Relaxed structures from a DFT study of these cases:
- Mg in place of one Si atom in the top plane of the Co/Si-terminated CoSi(100) surface
- Mg in place of one Si atom 0.6 Å below the Co/Si-terminated CoSi(100) surface
- Mg in place of one Si atom 3.0 Å below the Co/Si-terminated CoSi(100) surface
- Mg in place of one Si atom 4.4 Å below the Co/Si-terminated CoSi(100) surface

They can include metastable forms, forms that only their symmetry keeps from distorting, and reference structures, such as a clean host or a free molecule. Many lattices were held, and may come from another functional. Learned potentials proposed many of the starting structures, and made any amorphous part.

A slab (40 Co, 1 Mg and 39 Si atoms), relaxed in rev-vdW-DF2 with the first 24 atoms held:
80
Lattice="8.833 0 0 0 8.833 0 0 0 23.3" pbc="T T F"
Co 3.776 1.568 5.5
Co 8.193 1.568 5.5
Co 3.776 5.985 5.5
Co 8.193 5.985 5.5
Si 2.903 3.722 5.555
Si 7.319 3.722 5.555
Si 2.903 8.139 5.555
Si 7.319 8.139 5.555
Si 1.514 1.514 6.374
Si 5.93 1.514 6.374
Co 0.64 3.776 6.428
Co 5.056 3.776 6.428
Si 1.514 5.93 6.374
Si 5.93 5.93 6.374
Co 0.64 8.193 6.428
Co 5.056 8.193 6.428
Co 2.848 2.848 7.708
Co 7.265 2.848 7.708
Co 2.848 7.265 7.708
Co 7.265 7.265 7.708
Si 3.722 0.695 7.763
Si 8.139 0.695 7.763
Si 3.722 5.111 7.763
Si 8.139 5.111 7.763
Co 1.576 0.633 8.634
Co 5.994 0.632 8.631
Si 0.689 2.892 8.57
Si 5.104 2.893 8.566
Co 1.576 5.043 8.633
Co 5.995 5.046 8.631
Si 0.687 7.309 8.564
Si 5.105 7.309 8.564
Co 3.778 1.555 9.921
Co 8.198 1.556 9.923
Co 3.777 5.97 9.916
Co 8.196 5.967 9.919
Si 2.897 3.705 9.981
Si 7.326 3.708 9.976
Si 2.903 8.126 9.97
Si 7.32 8.128 9.972
Si 1.511 1.5 10.802
Si 5.932 1.503 10.784
Co 5.057 3.763 10.829
Si 1.512 5.913 10.782
Si 5.928 5.918 10.78
Co 0.638 8.176 10.825
Co 5.057 8.179 10.828
Co 0.644 3.748 10.857
Co 2.833 2.834 12.138
Co 7.253 2.835 12.123
Co 7.244 7.249 12.113
Co 2.835 7.255 12.113
Si 3.716 0.673 12.193
Si 8.159 0.682 12.207
Si 3.72 5.09 12.191
Si 8.139 5.076 12.193
Co 1.57 0.642 13.027
Co 6.008 0.634 12.995
Si 5.119 2.908 12.987
Co 1.574 5.077 13
Co 5.985 5.067 13.008
Si 0.68 7.309 12.973
Si 5.096 7.319 12.994
Si 0.73 2.869 13.1
Co 3.801 1.602 14.27
Co 8.107 1.566 14.318
Co 3.708 5.999 14.303
Co 8.094 5.992 14.289
Si 7.298 3.729 14.546
Si 2.859 8.198 14.532
Si 2.862 3.727 14.553
Si 7.276 8.164 14.553
Co 5.084 3.812 15.109
Co 0.623 3.942 15.107
Si 1.474 6.035 15.138
Co 0.618 8.106 15.07
Co 5.061 8.222 15.103
Si 5.905 1.597 15.15
Si 5.865 6.022 15.153
Mg 1.518 1.601 15.658

A slab (40 Co, 1 Mg and 39 Si atoms), relaxed in rev-vdW-DF2 with the first 24 atoms held:
80
Lattice="8.833 0 0 0 8.833 0 0 0 23.3" pbc="T T F"
Co 3.776 1.568 5.5
Co 8.193 1.568 5.5
Co 3.776 5.985 5.5
Co 8.193 5.985 5.5
Si 2.903 3.722 5.555
Si 7.319 3.722 5.555
Si 2.903 8.139 5.555
Si 7.319 8.139 5.555
Si 1.514 1.514 6.374
Si 5.93 1.514 6.374
Co 0.64 3.776 6.428
Co 5.056 3.776 6.428
Si 1.514 5.93 6.374
Si 5.93 5.93 6.374
Co 0.64 8.193 6.428
Co 5.056 8.193 6.428
Co 2.848 2.848 7.708
Co 7.265 2.848 7.708
Co 2.848 7.265 7.708
Co 7.265 7.265 7.708
Si 3.722 0.695 7.763
Si 8.139 0.695 7.763
Si 3.722 5.111 7.763
Si 8.139 5.111 7.763
Co 1.577 0.632 8.631
Co 5.993 0.633 8.633
Si 0.689 2.895 8.568
Si 5.105 2.896 8.567
Co 1.577 5.046 8.633
Co 5.993 5.046 8.635
Si 0.689 7.309 8.564
Si 5.104 7.307 8.565
Co 3.783 1.556 9.915
Co 8.195 1.559 9.919
Co 3.78 5.965 9.924
Co 8.197 5.97 9.918
Si 2.909 3.711 9.977
Si 7.319 3.709 9.982
Si 2.904 8.123 9.967
Si 7.32 8.127 9.966
Si 1.513 1.504 10.785
Si 5.924 1.509 10.793
Co 0.646 3.758 10.848
Co 5.056 3.759 10.847
Si 1.517 5.916 10.789
Si 5.923 5.916 10.791
Co 0.644 8.179 10.827
Co 5.056 8.178 10.822
Co 2.844 2.825 12.108
Co 7.246 2.838 12.133
Co 2.831 7.257 12.112
Co 7.256 7.261 12.106
Si 3.727 0.673 12.183
Si 8.147 0.682 12.177
Si 3.705 5.07 12.237
Si 8.142 5.099 12.178
Co 1.582 0.642 13.009
Co 6.001 0.644 13.008
Si 0.753 2.911 13.048
Co 1.56 5.085 13.021
Co 5.986 5.072 13.011
Si 0.693 7.318 12.995
Si 5.117 7.329 12.983
Si 5.072 2.919 13.072
Co 3.765 1.461 14.306
Co 8.15 1.538 14.287
Co 8.144 5.999 14.29
Co 3.757 6.082 14.294
Si 7.36 3.72 14.399
Si 7.308 8.15 14.522
Si 2.883 8.158 14.578
Mg 2.964 3.757 14.888
Co 0.666 8.201 15.11
Co 5.117 8.213 15.116
Si 1.464 1.568 15.175
Si 5.914 1.555 15.181
Co 0.563 3.786 15.151
Co 5.353 3.795 15.223
Si 1.462 6.005 15.161
Si 5.905 6.046 15.162

A slab (40 Co, 1 Mg and 39 Si atoms), relaxed in rev-vdW-DF2 with the first 24 atoms held:
80
Lattice="8.833 0 0 0 8.833 0 0 0 23.3" pbc="T T F"
Co 3.776 1.568 5.5
Co 8.193 1.568 5.5
Co 3.776 5.985 5.5
Co 8.193 5.985 5.5
Si 2.903 3.722 5.555
Si 7.319 3.722 5.555
Si 2.903 8.139 5.555
Si 7.319 8.139 5.555
Si 1.514 1.514 6.374
Si 5.93 1.514 6.374
Co 0.64 3.776 6.428
Co 5.056 3.776 6.428
Si 1.514 5.93 6.374
Si 5.93 5.93 6.374
Co 0.64 8.193 6.428
Co 5.056 8.193 6.428
Co 2.848 2.848 7.708
Co 7.265 2.848 7.708
Co 2.848 7.265 7.708
Co 7.265 7.265 7.708
Si 3.722 0.695 7.763
Si 8.139 0.695 7.763
Si 3.722 5.111 7.763
Si 8.139 5.111 7.763
Co 1.579 0.635 8.642
Co 6.001 0.631 8.63
Si 0.69 2.892 8.576
Si 5.113 2.9 8.563
Co 1.574 5.047 8.63
Co 5.994 5.043 8.63
Si 0.693 7.315 8.575
Si 5.106 7.302 8.561
Co 3.782 1.583 9.856
Co 8.199 1.557 9.932
Co 3.773 5.964 9.915
Co 8.189 5.968 9.917
Si 2.892 3.712 9.99
Si 7.304 3.698 9.985
Si 2.922 8.138 10.004
Si 7.333 8.127 9.974
Si 1.534 1.514 10.831
Si 5.906 1.482 10.805
Co 0.616 3.771 10.842
Co 5.05 3.753 10.848
Si 1.493 5.911 10.783
Si 5.927 5.906 10.787
Co 5.108 8.129 10.787
Co 0.647 8.184 10.838
Co 7.225 2.844 12.148
Co 2.79 7.182 12.124
Co 7.249 7.25 12.127
Mg 3.717 0.684 12.236
Si 8.147 0.694 12.199
Co 2.775 2.949 12.169
Si 3.705 5.09 12.209
Si 8.116 5.094 12.204
Si 0.652 2.917 13.034
Si 5.052 2.888 13.035
Co 5.963 5.072 13.026
Si 0.665 7.332 13.02
Si 5.092 7.334 12.979
Co 1.445 0.68 13.091
Co 6.079 0.654 13.056
Co 1.526 5.084 13.055
Co 3.687 6.02 14.318
Co 8.112 6.002 14.323
Co 8.103 1.606 14.367
Co 3.671 1.645 14.488
Si 2.852 8.213 14.513
Si 2.851 3.787 14.579
Si 7.273 3.765 14.559
Si 7.29 8.158 14.559
Co 5.065 3.844 15.136
Co 5.051 8.244 15.089
Si 1.422 1.625 15.22
Si 5.857 1.63 15.187
Co 0.63 3.829 15.154
Si 1.443 6.038 15.187
Si 5.852 6.051 15.158
Co 0.636 8.219 15.165

A slab (40 Co, 1 Mg and 39 Si atoms), relaxed in rev-vdW-DF2 with the first 24 atoms held:
80
Lattice="8.833 0 0 0 8.833 0 0 0 23.3" pbc="T T F"
Co 3.776 1.568 5.5
Co 8.193 1.568 5.5
Co 3.776 5.985 5.5
Co 8.193 5.985 5.5
Si 2.903 3.722 5.555
Si 7.319 3.722 5.555
Si 2.903 8.139 5.555
Si 7.319 8.139 5.555
Si 1.514 1.514 6.374
Si 5.93 1.514 6.374
Co 0.64 3.776 6.428
Co 5.056 3.776 6.428
Si 1.514 5.93 6.374
Si 5.93 5.93 6.374
Co 0.64 8.193 6.428
Co 5.056 8.193 6.428
Co 2.848 2.848 7.708
Co 7.265 2.848 7.708
Co 2.848 7.265 7.708
Co 7.265 7.265 7.708
Si 3.722 0.695 7.763
Si 8.139 0.695 7.763
Si 3.722 5.111 7.763
Si 8.139 5.111 7.763
Co 5.993 0.597 8.543
Co 1.575 0.616 8.614
Si 0.704 2.915 8.564
Si 5.108 2.875 8.598
Co 5.998 5.045 8.641
Co 1.574 5.063 8.635
Si 0.681 7.317 8.572
Si 5.105 7.308 8.573
Co 3.68 1.566 9.889
Co 8.287 1.586 9.9
Co 3.757 5.982 9.909
Co 8.19 5.996 9.929
Si 2.905 3.729 9.987
Si 7.324 3.711 10.014
Si 2.897 8.137 9.986
Si 7.297 8.166 9.986
Si 1.535 1.519 10.801
Mg 5.945 1.526 10.805
Si 1.512 5.947 10.796
Si 5.941 5.95 10.796
Co 5.022 8.093 10.848
Co 0.637 8.2 10.846
Co 0.658 3.794 10.853
Co 5.042 3.863 10.865
Co 2.865 2.862 12.149
Co 2.84 7.267 12.148
Si 3.768 0.695 12.181
Si 8.145 0.727 12.212
Co 7.336 2.924 12.217
Si 3.734 5.126 12.223
Si 8.166 5.138 12.216
Co 7.272 7.288 12.151
Co 1.605 0.676 13.029
Si 0.727 2.926 13.028
Si 5.158 2.914 13.01
Co 1.592 5.101 13.042
Si 5.126 7.336 13.034
Si 0.698 7.354 13.022
Co 6.031 0.646 13.139
Co 6.016 5.102 13.052
Co 3.759 1.586 14.324
Co 3.746 6.005 14.344
Co 8.165 6.018 14.346
Co 8.177 1.595 14.359
Si 2.926 3.753 14.534
Si 2.92 8.179 14.541
Si 7.341 3.769 14.568
Si 7.338 8.178 14.597
Co 0.715 3.824 15.141
Co 5.116 3.812 15.137
Co 0.709 8.24 15.141
Si 1.51 1.619 15.185
Si 5.906 1.623 15.228
Si 1.496 6.042 15.188
Si 5.908 6.028 15.204
Co 5.105 8.219 15.171
